Relaxed structures: P63/mmc La(0001) on Fm-3m CdF2(111)

1 cell of La(0001) on 1 of CdF2(111), with [1-210] along [10-1]; the film is strained by +1.4% and +1.4% in the plane and −1.4% along its normal. The learned potential PET-MAD placed the film on the substrate, for up to three pairs of terminations. DFT then relaxed up to 6 Å on each side of the interface, with the rest of the substrate held and the rest of the film rigid, and the same atoms of each slab alone.

The interface (Cd6F12La4), relaxed in r2SCAN+rVV10:
22
Lattice="3.8031 0 0 -1.9016 3.2936 0 0 0 43.2" pbc="T T F"
F 0.002 0.004 7.332
Cd 1.905 1.1 8.11
F 0.002 2.197 8.906
F 1.903 1.099 10.449
Cd 0.001 2.196 11.212
F 1.901 3.293 11.995
F 0 2.196 13.534
Cd 0 0 14.31
F 1.902 1.098 15.086
F 0 0 16.639
Cd 1.902 1.098 17.415
F 0 2.196 18.192
F 1.912 1.095 19.738
Cd 0.013 2.193 20.508
F -1.885 3.291 21.288
F 0.032 2.196 22.857
Cd -1.869 3.292 23.627
F 2.097 1.081 26.235
La -1.692 3.275 27.134
La 0.015 2.035 30.145
La -1.764 3.213 33.065
La 2.029 1.011 35.803

The strained slab of P63/mmc La(0001) alone (La4), relaxed in r2SCAN+rVV10:
4
Lattice="3.8031 0 0 -1.9016 3.2936 0 0 0 21.6" pbc="T T F"
La -1.556 3.152 6.485
La 0.417 2.013 9.273
La -1.492 3.124 12.339
La 2.3 0.922 15.077
